Relaxed structures from a DFT study of S at the Σ5 (210)[001] symmetric tilt grain boundary in fcc Ag

They can include metastable forms and reference structures, such as a clean host or a free molecule. Learned potentials proposed many of the starting structures, and made any amorphous part.

A slab (Ag115S), relaxed in r2SCAN with the first 14 atoms held:
116
Lattice="8.2101 0 0 0 9.1792 0 0 0 39.11" pbc="T T F"
Ag 3.078 1.824 18.269
Ag 1.123 6.32 18.259
Ag 5.03 6.319 18.262
Ag 7.179 1.344 18.791
Ag 3.076 8.377 19.001
Ag 0.474 3.728 19.126
Ag 5.678 3.731 19.127
Ag 0.474 8.318 19.984
Ag 5.678 8.321 19.983
Ag 3.076 3.787 20.109
Ag 7.179 5.934 20.319
Ag 5.03 1.729 20.848
Ag 3.078 6.414 20.842
Ag 1.123 1.731 20.851
Ag 3.085 0.957 6.465
Ag 7.18 0.954 6.459
Ag 5.134 5.541 6.478
Ag 5.133 2.793 7.224
Ag 1.026 2.74 7.265
Ag 3.095 7.366 7.263
Ag 7.171 7.367 7.256
Ag 5.133 0.014 8.119
Ag 3.028 4.594 8.067
Ag 7.236 4.596 8.074
Ag 1.028 9.152 8.1
Ag 1.024 6.422 8.993
Ag 3.084 1.878 9.088
Ag 7.178 1.876 9.083
Ag 5.137 6.45 9.082
Ag 1.026 3.707 9.961
Ag 5.131 3.702 9.98
Ag 3.064 8.287 9.988
Ag 7.199 8.29 9.983
Ag 1.027 0.935 10.909
Ag 5.129 0.929 10.905
Ag 3.07 5.521 10.869
Ag 7.191 5.521 10.888
Ag 3.075 2.764 11.822
Ag 7.188 2.76 11.808
Ag 1.019 7.353 11.81
Ag 5.138 7.354 11.806
Ag 1.032 4.597 12.72
Ag 5.125 4.601 12.723
Ag 3.079 0.018 12.757
Ag 7.184 0.019 12.753
Ag 3.078 6.441 13.624
Ag 1.025 1.846 13.69
Ag 5.131 1.849 13.682
Ag 7.184 6.435 13.677
Ag 7.182 3.667 14.524
Ag 3.078 3.656 14.58
Ag 1.014 8.274 14.573
Ag 5.14 8.274 14.565
Ag 3.078 0.937 15.525
Ag 7.18 0.949 15.547
Ag 1.069 5.514 15.455
Ag 5.085 5.518 15.457
Ag 3.075 7.333 16.379
Ag 0.966 2.749 16.484
Ag 5.188 2.749 16.487
Ag 7.182 7.412 16.48
Ag 7.18 4.737 17.117
Ag 0.994 0.006 17.321
Ag 5.154 0.002 17.316
Ag 3.077 4.507 17.344
Ag 0.996 4.599 21.791
Ag 5.154 4.594 21.794
Ag 3.077 9.099 21.767
Ag 7.181 0.146 22.001
Ag 7.182 2.825 22.627
Ag 0.967 7.344 22.627
Ag 5.186 7.344 22.625
Ag 3.077 2.749 22.732
Ag 3.079 5.535 23.588
Ag 7.18 5.543 23.564
Ag 1.069 0.934 23.66
Ag 5.087 0.937 23.66
Ag 1.015 3.693 24.54
Ag 5.144 3.692 24.547
Ag 3.08 8.258 24.532
Ag 7.186 8.262 24.594
Ag 7.186 1.858 25.441
Ag 1.03 6.445 25.422
Ag 5.13 6.447 25.424
Ag 3.08 1.86 25.491
Ag 1.039 0.013 26.398
Ag 5.123 0.016 26.397
Ag 3.077 4.608 26.354
Ag 7.186 4.618 26.365
Ag 1.034 2.765 27.311
Ag 5.128 2.769 27.31
Ag 3.077 7.353 27.292
Ag 7.186 7.351 27.314
Ag 7.196 0.932 28.204
Ag 1.03 5.519 28.197
Ag 5.126 5.516 28.202
Ag 3.075 0.925 28.256
Ag 3.068 3.706 29.145
Ag 7.203 3.674 29.108
Ag 5.13 8.287 29.148
Ag 1.027 8.29 29.157
Ag 5.14 1.858 30.025
Ag 3.083 6.471 30.032
Ag 7.171 6.466 29.997
Ag 1.04 1.826 30.126
Ag 7.24 0.075 31.003
Ag 1.036 4.552 30.995
Ag 5.13 4.601 30.984
Ag 3.008 9.117 31.097
Ag 3.106 2.767 31.839
Ag 7.162 2.802 31.894
Ag 0.957 7.308 31.857
Ag 5.192 7.366 31.91
S 7.202 5.449 32.459
Ag 5.134 0.934 32.614
Ag 3.083 5.564 32.635

A slab (Ag116S), relaxed in r2SCAN with the first 14 atoms held:
117
Lattice="8.2101 0 0 0 9.1792 0 0 0 39.11" pbc="T T F"
Ag 3.078 1.824 18.269
Ag 1.123 6.32 18.259
Ag 5.03 6.319 18.262
Ag 7.179 1.344 18.791
Ag 3.076 8.377 19.001
Ag 0.474 3.728 19.126
Ag 5.678 3.731 19.127
Ag 0.474 8.318 19.984
Ag 5.678 8.321 19.983
Ag 3.076 3.787 20.109
Ag 7.179 5.934 20.319
Ag 5.03 1.729 20.848
Ag 3.078 6.414 20.842
Ag 1.123 1.731 20.851
S 5.135 1.136 5.375
Ag 2.906 0.893 6.365
Ag 7.364 0.887 6.363
Ag 5.136 5.627 6.483
Ag 5.13 2.881 7.154
Ag 1.028 2.765 7.307
Ag 3.029 7.347 7.276
Ag 7.241 7.345 7.267
Ag 5.134 0 8.009
Ag 3.041 4.616 8.103
Ag 7.225 4.617 8.111
Ag 1.03 9.176 8.156
Ag 7.156 1.871 9.049
Ag 1.025 6.427 9.04
Ag 3.107 1.871 9.053
Ag 5.137 6.482 9.085
Ag 5.132 3.707 9.928
Ag 1.028 3.71 9.973
Ag 3.085 8.306 9.978
Ag 7.18 8.308 9.971
Ag 1.029 0.943 10.919
Ag 5.13 0.931 10.863
Ag 3.079 5.538 10.893
Ag 7.184 5.539 10.912
Ag 3.084 2.767 11.804
Ag 7.18 2.763 11.79
Ag 1.019 7.374 11.808
Ag 5.139 7.363 11.816
Ag 7.177 0.026 12.749
Ag 1.032 4.601 12.718
Ag 5.125 4.6 12.704
Ag 3.085 0.024 12.755
Ag 3.074 6.455 13.63
Ag 1.026 1.856 13.683
Ag 5.131 1.856 13.662
Ag 7.188 6.448 13.685
Ag 7.18 3.673 14.517
Ag 3.081 3.664 14.576
Ag 1.016 8.286 14.575
Ag 5.141 8.281 14.573
Ag 5.086 5.524 15.446
Ag 3.08 0.946 15.52
Ag 7.179 0.955 15.542
Ag 1.069 5.52 15.452
Ag 3.075 7.338 16.384
Ag 0.966 2.754 16.48
Ag 5.185 2.753 16.477
Ag 7.182 7.418 16.492
Ag 7.178 4.738 17.113
Ag 0.997 0.013 17.321
Ag 5.153 0.008 17.317
Ag 3.079 4.509 17.341
Ag 0.995 4.598 21.791
Ag 5.153 4.593 21.794
Ag 3.075 9.097 21.767
Ag 7.18 0.147 21.995
Ag 7.181 2.825 22.629
Ag 0.965 7.341 22.629
Ag 5.187 7.34 22.627
Ag 3.075 2.746 22.732
Ag 3.077 5.53 23.587
Ag 7.179 5.54 23.567
Ag 1.068 0.927 23.659
Ag 5.084 0.931 23.654
Ag 1.013 3.688 24.539
Ag 5.139 3.687 24.547
Ag 3.078 8.249 24.534
Ag 7.18 8.26 24.591
Ag 7.183 1.85 25.436
Ag 1.025 6.44 25.426
Ag 5.129 6.443 25.434
Ag 3.077 1.856 25.488
Ag 1.031 0.012 26.394
Ag 5.123 0.016 26.392
Ag 3.078 4.613 26.356
Ag 7.182 4.614 26.362
Ag 1.018 2.77 27.304
Ag 5.137 2.77 27.308
Ag 3.073 7.359 27.294
Ag 7.187 7.355 27.308
Ag 3.068 0.938 28.245
Ag 7.19 0.937 28.228
Ag 1.026 5.53 28.208
Ag 5.127 5.524 28.213
Ag 3.063 3.704 29.128
Ag 7.197 3.707 29.134
Ag 5.129 8.298 29.137
Ag 1.026 8.303 29.155
Ag 5.135 1.869 30.032
Ag 3.083 6.474 30.03
Ag 7.177 6.472 30.035
Ag 1.023 1.841 30.122
Ag 3.026 0.013 31.049
Ag 7.235 0.014 31.041
Ag 1.028 4.57 31.017
Ag 5.131 4.61 31
Ag 3.092 2.784 31.854
Ag 7.171 2.784 31.859
Ag 1.026 7.337 31.852
Ag 5.13 7.39 31.895
Ag 5.133 0.961 32.636
Ag 3.084 5.555 32.656
Ag 7.178 5.551 32.659
